Relaxed structures from a DFT study of H at the Σ19 (116)[1-10] symmetric tilt grain boundary in bcc Mo

They can include metastable forms and reference structures, such as a clean host or a free molecule. Learned potentials proposed many of the starting structures, and made any amorphous part.

A slab (HMo108), relaxed in r2SCAN with the first 14 atoms held:
109
Lattice="4.4559 6.867 0 -4.4559 6.867 0 0 0 39.98" pbc="T T F"
Mo -1.113 6.954 18.646
Mo 3.343 6.954 18.646
Mo 1.115 4.88 19.193
Mo 1.115 11.747 19.193
Mo -1.113 2.616 19.312
Mo -1.113 9.483 19.312
Mo 1.115 2.745 20.704
Mo -1.113 4.949 20.741
Mo 1.115 9.612 20.704
Mo -1.113 11.816 20.741
Mo -3.341 7.062 21.288
Mo 1.115 7.062 21.288
Mo -1.113 2.389 22.086
Mo -1.113 9.256 22.086
H -2.169 7.494 6.052
Mo -1.072 4.15 6.516
Mo -1.118 11.055 6.511
Mo 1.184 1.855 6.968
Mo 1.13 8.789 6.995
Mo -1.156 6.551 7.332
Mo 3.348 6.514 7.422
Mo 1.115 4.451 7.808
Mo 1.131 11.289 7.803
Mo -1.117 2.293 8.28
Mo -1.096 9.194 8.296
Mo -3.339 6.989 8.828
Mo 1.111 6.999 8.806
Mo -1.11 4.822 9.408
Mo -1.111 11.708 9.399
Mo 1.117 2.66 9.883
Mo 1.123 9.54 9.902
Mo -1.108 7.343 10.389
Mo 3.343 7.354 10.41
Mo -3.339 5.174 10.887
Mo 1.113 5.179 10.881
Mo -1.11 3.002 11.395
Mo -1.113 9.868 11.397
Mo -3.338 7.7 11.907
Mo 1.116 7.7 11.905
Mo -1.111 5.541 12.443
Mo 3.345 5.539 12.438
Mo 1.115 3.379 12.949
Mo 1.117 10.248 12.955
Mo -1.111 8.068 13.432
Mo 3.345 8.067 13.44
Mo -3.338 5.91 13.975
Mo 1.116 5.91 13.974
Mo -1.11 3.737 14.468
Mo -1.112 10.605 14.471
Mo -3.338 8.425 14.96
Mo 1.116 8.424 14.96
Mo -1.111 6.26 15.512
Mo 3.345 6.26 15.509
Mo 1.117 4.106 16.023
Mo 1.117 10.973 16.023
Mo -1.111 1.895 16.45
Mo -1.112 8.762 16.448
Mo -3.34 6.624 17.087
Mo 1.116 6.623 17.087
Mo -1.112 4.499 17.547
Mo -1.112 11.365 17.547
Mo 1.116 2.256 17.934
Mo 1.115 9.123 17.934
Mo 1.115 4.636 22.432
Mo 1.115 11.503 22.433
Mo -1.113 6.748 22.875
Mo 3.343 6.748 22.876
Mo 1.115 2.021 23.544
Mo 1.115 8.888 23.544
Mo -1.113 4.237 23.96
Mo -1.113 11.104 23.96
Mo -3.341 6.386 24.46
Mo 1.115 6.386 24.46
Mo -1.113 8.545 25.034
Mo 3.343 8.545 25.034
Mo 1.115 3.864 25.513
Mo 1.115 10.731 25.513
Mo -1.113 6.035 26.004
Mo 3.343 6.035 26.004
Mo -3.341 8.193 26.546
Mo 1.115 8.193 26.546
Mo -1.113 3.506 27.029
Mo -1.113 10.373 27.029
Mo -3.341 5.667 27.539
Mo 1.115 5.667 27.539
Mo -1.113 7.827 28.076
Mo 3.343 7.827 28.076
Mo 1.115 3.128 28.585
Mo 1.115 9.995 28.585
Mo -1.113 5.306 29.097
Mo 3.343 5.306 29.097
Mo -3.341 7.478 29.575
Mo 1.115 7.478 29.575
Mo -1.113 2.79 30.085
Mo -1.113 9.657 30.085
Mo 1.115 4.957 30.584
Mo 1.115 11.824 30.584
Mo -1.113 7.117 31.167
Mo 3.343 7.117 31.167
Mo 1.115 2.429 31.706
Mo 1.115 9.296 31.706
Mo -1.113 4.549 32.185
Mo -1.113 11.416 32.185
Mo -3.341 6.638 32.557
Mo 1.115 6.637 32.557
Mo -1.113 2.053 32.983
Mo -1.113 8.92 32.983
Mo 1.115 4.292 33.481
Mo 1.115 11.159 33.481

A slab (HMo107), relaxed in r2SCAN with the first 14 atoms held:
108
Lattice="4.4559 6.867 0 -4.4559 6.867 0 0 0 39.98" pbc="T T F"
Mo -1.113 6.954 18.646
Mo 3.343 6.954 18.646
Mo 1.115 4.88 19.193
Mo 1.115 11.747 19.193
Mo -1.113 2.616 19.312
Mo -1.113 9.483 19.312
Mo 1.115 2.745 20.704
Mo -1.113 4.949 20.741
Mo 1.115 9.612 20.704
Mo -1.113 11.816 20.741
Mo -3.341 7.062 21.288
Mo 1.115 7.062 21.288
Mo -1.113 2.389 22.086
Mo -1.113 9.256 22.086
Mo -1.112 4.165 6.502
Mo -1.112 11.032 6.502
Mo 1.116 1.922 7
Mo 1.116 8.789 7
Mo -1.112 6.511 7.425
Mo 3.344 6.511 7.425
Mo 1.116 4.422 7.797
Mo 1.116 11.289 7.797
Mo -1.112 2.303 8.277
Mo -1.112 9.17 8.277
Mo -3.34 6.991 8.817
Mo 1.116 6.991 8.817
Mo -1.112 4.832 9.398
Mo -1.112 11.699 9.398
Mo 1.116 2.664 9.898
Mo 1.116 9.531 9.898
Mo -1.112 7.352 10.407
Mo 3.344 7.352 10.407
Mo -3.34 5.18 10.886
Mo 1.116 5.18 10.886
Mo -1.112 3.002 11.397
Mo -1.112 9.869 11.397
Mo -3.34 7.701 11.909
Mo 1.115 7.701 11.909
Mo -1.112 5.54 12.441
Mo 3.343 5.54 12.441
Mo 1.115 3.38 12.955
Mo 1.115 10.247 12.955
Mo -1.112 8.069 13.437
Mo 3.343 8.069 13.437
Mo -3.34 5.911 13.975
Mo 1.115 5.911 13.976
Mo -1.113 3.738 14.47
Mo -1.112 10.605 14.471
Mo -3.34 8.426 14.96
Mo 1.115 8.426 14.96
Mo -1.113 6.261 15.511
Mo 3.343 6.261 15.511
Mo 1.115 4.107 16.024
Mo 1.115 10.974 16.024
Mo -1.113 1.896 16.449
Mo -1.113 8.763 16.449
Mo -3.341 6.625 17.088
Mo 1.115 6.625 17.088
Mo -1.113 4.499 17.547
Mo -1.113 11.366 17.547
Mo 1.115 2.257 17.934
Mo 1.115 9.124 17.934
Mo 1.115 4.635 22.435
Mo 1.115 11.503 22.435
Mo -1.112 6.748 22.872
Mo 3.343 6.748 22.871
Mo 1.116 2.021 23.546
Mo 1.114 8.887 23.54
Mo -1.113 4.237 23.958
Mo -1.112 11.104 23.96
Mo -3.339 6.386 24.462
Mo 1.115 6.384 24.463
Mo -1.113 8.546 25.032
Mo 3.345 8.546 25.032
Mo 1.115 3.864 25.513
Mo 1.117 10.731 25.517
Mo -1.111 6.038 26.002
Mo 3.344 6.037 25.997
Mo -3.339 8.194 26.548
Mo 1.119 8.197 26.532
Mo -1.111 3.507 27.024
Mo -1.11 10.371 27.026
Mo -3.336 5.666 27.546
Mo 1.116 5.671 27.555
Mo -1.111 7.825 28.073
Mo 3.348 7.826 28.071
Mo 1.119 3.129 28.585
Mo 1.121 9.992 28.589
Mo -1.107 5.306 29.096
Mo 3.341 5.313 29.07
Mo -3.345 7.488 29.587
Mo 1.118 7.485 29.561
Mo -1.108 2.787 30.075
Mo -1.109 9.662 30.073
Mo 1.122 4.959 30.634
Mo 1.12 11.834 30.604
Mo -1.109 7.138 31.159
Mo 3.345 7.119 31.164
Mo 1.111 2.418 31.685
Mo 1.116 9.27 31.687
Mo -1.08 11.372 32.125
Mo -1.109 4.53 32.239
Mo 1.06 6.641 32.498
Mo -3.354 6.65 32.546
Mo -1.074 2.092 32.97
Mo -1.188 9.026 32.981
H 0.004 5.404 33.45
Mo 1.111 11.126 33.46

A slab (HMo108), relaxed in r2SCAN with the first 14 atoms held:
109
Lattice="4.4559 6.867 0 -4.4559 6.867 0 0 0 39.98" pbc="T T F"
Mo -1.113 6.954 18.646
Mo 3.343 6.954 18.646
Mo 1.115 4.88 19.193
Mo 1.115 11.747 19.193
Mo -1.113 2.616 19.312
Mo -1.113 9.483 19.312
Mo 1.115 2.745 20.704
Mo -1.113 4.949 20.741
Mo 1.115 9.612 20.704
Mo -1.113 11.816 20.741
Mo -3.341 7.062 21.288
Mo 1.115 7.062 21.288
Mo -1.113 2.389 22.086
Mo -1.113 9.256 22.086
H 1.334 3.703 5.954
Mo -1.119 4.161 6.506
Mo -1.137 11.01 6.498
Mo 1.1 1.963 6.968
Mo 1.112 8.834 6.995
Mo -1.141 6.519 7.429
Mo 3.367 6.505 7.422
Mo 1.111 4.443 7.798
Mo 1.128 11.288 7.805
Mo -1.113 2.295 8.273
Mo -1.113 9.165 8.276
Mo -3.341 6.978 8.833
Mo 1.114 6.999 8.813
Mo -1.113 4.836 9.396
Mo -1.117 11.701 9.39
Mo 1.113 2.662 9.89
Mo 1.114 9.531 9.904
Mo -1.114 7.352 10.41
Mo 3.342 7.352 10.406
Mo -3.343 5.181 10.888
Mo 1.115 5.182 10.878
Mo -1.113 3.002 11.394
Mo -1.115 9.869 11.394
Mo -3.343 7.701 11.908
Mo 1.114 7.702 11.905
Mo -1.113 5.54 12.44
Mo 3.341 5.539 12.439
Mo 1.114 3.38 12.951
Mo 1.114 10.247 12.956
Mo -1.114 8.068 13.437
Mo 3.342 8.067 13.437
Mo -3.342 5.911 13.978
Mo 1.114 5.911 13.976
Mo -1.113 3.738 14.469
Mo -1.114 10.606 14.469
Mo -3.342 8.427 14.961
Mo 1.114 8.427 14.961
Mo -1.114 6.262 15.511
Mo 3.342 6.262 15.511
Mo 1.114 4.108 16.024
Mo 1.114 10.975 16.024
Mo -1.113 1.898 16.448
Mo -1.114 8.765 16.449
Mo -3.342 6.625 17.088
Mo 1.114 6.625 17.088
Mo -1.113 4.499 17.547
Mo -1.114 11.366 17.548
Mo 1.115 2.256 17.933
Mo 1.115 9.123 17.934
Mo 1.115 4.636 22.432
Mo 1.115 11.503 22.433
Mo -1.113 6.748 22.876
Mo 3.343 6.748 22.876
Mo 1.115 2.021 23.544
Mo 1.115 8.888 23.544
Mo -1.113 4.237 23.96
Mo -1.113 11.104 23.96
Mo -3.341 6.386 24.46
Mo 1.115 6.387 24.46
Mo -1.113 8.546 25.034
Mo 3.343 8.546 25.034
Mo 1.115 3.864 25.513
Mo 1.115 10.731 25.513
Mo -1.113 6.036 26.004
Mo 3.343 6.036 26.004
Mo -3.341 8.194 26.546
Mo 1.115 8.194 26.546
Mo -1.113 3.506 27.029
Mo -1.113 10.373 27.029
Mo -3.341 5.668 27.539
Mo 1.115 5.668 27.539
Mo -1.113 7.827 28.077
Mo 3.343 7.827 28.077
Mo 1.115 3.129 28.585
Mo 1.115 9.996 28.585
Mo -1.113 5.307 29.097
Mo 3.343 5.307 29.097
Mo -3.341 7.478 29.575
Mo 1.115 7.478 29.575
Mo -1.113 2.791 30.085
Mo -1.113 9.657 30.085
Mo 1.115 4.958 30.584
Mo 1.115 11.825 30.584
Mo -1.113 7.117 31.167
Mo 3.343 7.117 31.167
Mo 1.115 2.43 31.706
Mo 1.115 9.297 31.706
Mo -1.113 4.549 32.185
Mo -1.113 11.416 32.185
Mo -3.341 6.638 32.557
Mo 1.115 6.638 32.557
Mo -1.113 2.055 32.983
Mo -1.113 8.922 32.983
Mo 1.115 4.292 33.481
Mo 1.115 11.159 33.481
